Relaxed point defects in Ag2MgSnTe4 (I-42m)

Each is one defect in a periodic cell, named by the atoms that it adds and removes. Nearby atoms may have rearranged, and its site needn't be the most stable one. Unless it was free, the lattice is the bulk crystal's, which may come from another functional.

Sn in place of one Te atom (Ag12Mg6Sn7Te23, charge -1, atomic moments summing to 0.6 μB), relaxed in r2SCAN:
48
Lattice="3.2152 -9.6457 -6.5108 3.2152 9.6457 -6.5108 9.6457 -3.2152 6.5108" pbc="T T T"
Ag 6.378 -3.289 -9.849
Ag 9.618 -0.15 -9.703
Ag 6.297 3.164 -9.674
Te 7.925 -1.657 -8.159
Te 4.881 -4.868 -8.137
Te 4.737 1.51 -8.132
Mg 9.725 -3.157 -6.56
Mg 3.3 -3.204 -6.538
Sn 6.434 0.013 -6.486
Mg 3.249 -9.605 -6.447
Sn 6.365 -6.492 -6.33
Te 14.443 -4.835 -4.882
Te 8.124 -4.745 -4.944
Te 11.316 -1.524 -4.9
Te 8.058 1.622 -4.88
Te 4.872 4.848 -4.902
Te 4.851 -1.569 -4.821
Sn 4.791 -8.079 -4.573
Ag 9.589 -6.423 -3.309
Ag 6.452 -3.282 -3.295
Ag 12.776 -3.276 -3.309
Ag 9.635 -0.013 -3.258
Ag 6.427 3.216 -3.273
Ag 3.23 0.03 -3.205
Te 8 -8.087 -1.745
Te 4.776 -4.861 -1.735
Te 1.583 -1.581 -1.652
Te 8.033 -1.643 -1.665
Te 11.227 1.636 -1.67
Te 8.084 4.815 -1.705
Te 11.269 -11.259 -1.637
Te 11.206 -4.855 -1.646
Te 4.796 1.694 -1.631
Mg 6.436 -6.434 -0.095
Sn 3.255 -3.172 -0.055
Sn 9.71 -9.559 -0.047
Sn 9.658 -3.202 -0.008
Mg 12.839 0.023 0.011
Mg 6.424 0.055 -0.049
Sn 9.632 3.226 -0.008
Te 8.051 -4.831 1.607
Te 8.057 1.616 1.644
Te 11.332 -8.01 1.677
Te 4.848 -1.571 1.653
Te 11.239 -1.613 1.665
Ag 9.671 -6.431 3.234
Ag 6.473 -3.185 3.218
Ag 9.642 0.013 3.286

Sn in place of one Ag atom (Ag11Mg6Sn7Te24, charge +3), loosely relaxed in r2SCAN:
48
Lattice="3.2152 -9.6457 -6.5108 3.2152 9.6457 -6.5108 9.6457 -3.2152 6.5108" pbc="T T T"
Ag 6.42 -3.265 -9.775
Ag 9.694 -0.014 -9.665
Sn 6.431 3.223 -9.741
Te 4.808 -4.868 -8.191
Te 8.013 -1.628 -8.195
Te 4.784 1.538 -8.189
Mg 3.33 -3.142 -6.565
Sn 12.821 -0.148 -6.559
Sn 6.503 -6.308 -6.547
Mg 9.661 -3.232 -6.524
Sn 6.572 -0.026 -6.463
Mg 9.739 3.126 -6.473
Sn 6.317 6.506 -6.424
Te 4.848 -1.513 -4.867
Te 4.868 -8.04 -4.83
Te 14.452 -4.889 -4.846
Te 8.079 -4.838 -4.808
Te 11.209 -1.58 -4.819
Te 8.032 1.643 -4.816
Te 4.839 4.788 -4.839
Ag 12.808 -3.265 -3.353
Ag 6.434 -3.192 -3.369
Ag 9.735 -6.428 -3.268
Ag 3.217 0.038 -3.261
Ag 9.642 6.405 -3.278
Ag 9.571 -0.019 -3.209
Ag 6.415 3.199 -3.185
Ag 12.825 3.234 -3.181
Te 11.259 -11.258 -1.707
Te 8.154 -8.05 -1.655
Te 4.847 -4.742 -1.653
Te 7.998 -1.68 -1.656
Te 1.627 -1.582 -1.676
Te 11.165 1.632 -1.676
Te 8.05 4.816 -1.665
Te 11.255 -4.792 -1.64
Te 4.766 1.621 -1.624
Sn 9.647 -3.2 0
Mg 6.433 0.007 -0.008
Mg 12.762 0.099 0.013
Sn 9.6 3.222 -0.002
Mg 12.751 6.357 -0.035
Te 8.076 -4.82 1.648
Te 11.262 -1.63 1.636
Te 8.057 1.598 1.64
Te 11.224 -8.025 1.66
Te 4.803 -1.612 1.665
Ag 9.653 -0.023 3.193

Sn in place of one Ag atom (Ag11Mg6Sn7Te24, charge +1), relaxed in r2SCAN:
48
Lattice="3.2152 -9.6457 -6.5108 3.2152 9.6457 -6.5108 9.6457 -3.2152 6.5108" pbc="T T T"
Ag 6.404 -3.224 -9.776
Sn 6.355 3.206 -9.798
Ag 9.611 -0.052 -9.691
Te 4.832 -4.875 -8.208
Te 7.974 -1.614 -8.144
Te 4.686 1.448 -7.951
Sn 6.512 -6.399 -6.596
Mg 9.666 -3.2 -6.509
Sn 6.458 -0.06 -6.402
Mg 9.698 3.167 -6.434
Sn 6.411 6.481 -6.433
Te 4.969 -8.132 -5.018
Te 8.066 -4.861 -4.868
Te 14.496 -4.819 -4.879
Te 11.28 -1.551 -4.861
Te 4.837 -1.678 -4.823
Te 8.046 1.576 -4.811
Te 4.857 4.843 -4.81
Ag 9.657 -6.468 -3.267
Ag 6.489 -3.26 -3.281
Ag 12.855 -3.225 -3.341
Ag 3.263 -0.016 -3.269
Ag 6.469 3.221 -3.254
Ag 9.629 6.439 -3.256
Ag 9.656 -0.017 -3.22
Ag 12.784 3.241 -3.166
Te 11.218 -11.217 -1.68
Te 8.008 -8.037 -1.695
Te 11.204 -4.769 -1.724
Te 1.665 -1.656 -1.691
Te 4.855 1.61 -1.702
Te 8.058 4.822 -1.652
Te 8.05 -1.635 -1.65
Te 11.217 1.611 -1.609
Te 4.901 -4.737 -1.507
Sn 9.6 -9.635 -0.072
Mg 12.902 -6.356 -0.134
Sn 9.646 -3.216 0.001
Mg 6.446 0.002 -0.007
Sn 9.638 3.246 0.011
Mg 12.792 0.038 0.117
Te 11.093 -7.832 1.468
Te 8.067 1.622 1.644
Te 8.051 -4.781 1.678
Te 11.226 -1.667 1.706
Te 4.816 -1.584 1.686
Ag 9.626 -0.016 3.224
Mg 9.63 -3.253 6.404

Sn in place of one Ag atom (Ag11Mg6Sn7Te24, charge +2, atomic moments summing to 0.7 μB), loosely relaxed in r2SCAN:
48
Lattice="3.2152 -9.6457 -6.5108 3.2152 9.6457 -6.5108 9.6457 -3.2152 6.5108" pbc="T T T"
Ag 6.414 -3.236 -9.769
Sn 6.4 3.217 -9.765
Ag 9.651 -0.024 -9.679
Te 4.823 -4.874 -8.205
Te 7.995 -1.613 -8.166
Te 4.729 1.492 -8.065
Sn 6.506 -6.357 -6.577
Mg 3.291 -3.152 -6.61
Sn 12.814 -0.065 -6.568
Mg 9.663 -3.211 -6.516
Mg 9.71 3.148 -6.45
Sn 6.511 -0.037 -6.431
Sn 6.363 6.499 -6.426
Te 4.921 -8.091 -4.937
Te 14.479 -4.846 -4.861
Te 4.844 -1.603 -4.854
Te 8.07 -4.853 -4.846
Te 11.243 -1.565 -4.838
Te 8.039 1.604 -4.807
Te 4.85 4.822 -4.819
Ag 9.697 -6.45 -3.276
Ag 6.455 -3.24 -3.326
Ag 12.831 -3.245 -3.345
Ag 3.247 -0.003 -3.264
Ag 9.613 -0.025 -3.201
Ag 6.445 3.214 -3.218
Ag 12.8 3.234 -3.175
Te 11.234 -11.23 -1.696
Te 8.081 -8.036 -1.672
Te 11.228 -4.789 -1.68
Te 8.023 -1.67 -1.655
Te 1.642 -1.622 -1.683
Te 4.812 1.614 -1.669
Te 8.056 4.825 -1.657
Te 4.875 -4.73 -1.563
Te 11.193 1.62 -1.637
Mg 12.797 6.382 -0.075
Sn 9.647 -3.216 0.001
Mg 6.446 0.004 -0.014
Sn 9.625 3.241 0.006
Mg 12.78 0.071 0.071
Te 11.155 -7.931 1.562
Te 8.067 1.61 1.638
Te 8.06 -4.803 1.664
Te 11.25 -1.658 1.669
Te 4.807 -1.587 1.673
Ag 6.416 -3.216 3.24
Ag 9.644 -0.024 3.201

Sn in place of one Mg atom (Ag32Mg15Sn17Te64, charge +2), relaxed in r2SCAN:
128
Lattice="12.8609 12.8609 0 -12.8609 12.8609 0 0 12.8609 13.0217" pbc="T T T"
Sn -3.217 9.634 0.011
Mg -6.399 12.866 0.007
Mg -0.003 12.866 0.002
Mg 6.393 12.86 0.002
Sn 3.214 16.06 0.01
Mg 0 19.256 0.001
Mg 6.426 19.295 0.003
Sn 0 25.717 0.005
Sn 9.601 16.102 0.087
Sn 3.253 22.449 0.086
Te 4.8 11.225 1.649
Te -1.633 17.662 1.648
Te 4.807 17.671 1.649
Te -1.609 4.818 1.675
Te -4.819 8.047 1.661
Te 1.624 8.048 1.658
Te -1.625 11.236 1.65
Te -8.054 11.258 1.675
Te -11.243 14.497 1.683
Te -4.809 14.489 1.664
Te 1.62 14.479 1.666
Te 8.036 14.458 1.689
Te -8.075 17.649 1.653
Te -4.786 20.933 1.677
Te 1.592 20.902 1.689
Te -1.642 24.098 1.684
Ag 3.223 6.431 3.25
Ag -0.004 9.633 3.239
Ag -3.214 12.849 3.242
Ag 3.213 12.843 3.245
Ag -0.01 16.06 3.243
Ag 6.415 9.631 3.253
Ag -6.436 16.062 3.252
Ag 6.411 16.074 3.273
Ag -3.219 19.264 3.256
Ag 3.222 19.27 3.274
Ag 9.637 19.295 3.274
Ag -0.002 22.487 3.307
Ag 6.431 22.49 3.27
Ag -3.226 25.731 3.317
Ag 3.209 25.689 3.307
Ag -0.023 28.945 3.31
Te -4.836 11.274 4.84
Te 1.592 11.259 4.833
Te -1.599 14.452 4.847
Te -4.849 17.694 4.842
Te 1.582 17.688 4.842
Te -1.587 8.03 4.855
Te 4.828 14.444 4.855
Te -8.025 14.466 4.868
Te -11.247 17.71 4.858
Te 8.021 17.696 4.858
Te -8.02 20.879 4.857
Te -1.617 20.865 4.877
Te 4.834 20.883 4.87
Te -4.852 24.107 4.863
Te 1.582 24.122 4.885
Te -1.592 27.315 4.896
Mg 3.213 9.655 6.491
Sn -0.002 12.849 6.476
Sn 6.429 12.875 6.513
Mg -3.22 16.077 6.494
Mg 3.225 16.095 6.498
Mg 9.633 16.099 6.529
Sn -6.433 19.278 6.511
Sn 0.015 19.275 6.515
Sn 6.428 19.282 6.512
Sn 12.841 19.284 6.511
Mg -3.214 22.513 6.534
Mg 3.225 22.5 6.532
Mg 9.63 22.505 6.496
Sn -0.003 25.711 6.549
Sn 6.425 25.697 6.511
Mg 3.211 28.939 6.528
Te -1.592 11.27 8.144
Te 1.594 14.443 8.13
Te -4.851 14.468 8.155
Te -8.021 17.7 8.18
Te -1.615 17.702 8.168
Te 4.837 17.696 8.169
Te -11.249 20.872 8.152
Te -4.844 20.874 8.166
Te 1.578 20.887 8.172
Te 8.021 20.882 8.156
Te -8.008 24.108 8.164
Te -1.599 24.125 8.194
Te 4.831 24.134 8.186
Te -4.83 27.305 8.173
Te 1.592 27.314 8.18
Te -1.584 30.556 8.187
Ag -0.009 9.634 9.714
Ag -3.231 12.834 9.721
Ag 3.225 12.861 9.721
Ag 0.02 16.067 9.712
Ag -3.226 19.286 9.771
Ag 3.218 19.293 9.75
Ag 9.637 19.277 9.755
Ag -6.414 22.491 9.772
Ag -0.003 22.496 9.786
Ag 6.422 22.487 9.756
Ag -3.221 25.705 9.787
Ag 3.206 25.71 9.781
Ag -6.413 28.936 9.754
Ag 0.004 28.922 9.784
Ag 6.417 28.923 9.77
Ag 3.211 32.13 9.77
Te -1.62 14.488 11.344
Te 1.6 17.676 11.345
Te -8.073 20.93 11.349
Te -11.225 24.094 11.347
Te -8.039 27.321 11.338
Te -1.592 33.767 11.341
Te -4.791 17.641 11.366
Te -1.634 20.911 11.363
Te 4.811 20.906 11.364
Te -4.81 24.09 11.382
Te 1.618 24.098 11.375
Te 8.046 24.116 11.353
Te -1.623 27.34 11.362
Te 4.805 27.343 11.366
Te -4.808 30.535 11.376
Te 1.631 30.522 11.377
Sn 3.254 16.108 12.934
Sn 9.609 22.455 12.941
Mg -0.004 19.327 13.018
Mg 6.436 19.302 13.017
Sn 3.208 22.494 13.015
Sn -3.216 28.923 13.016
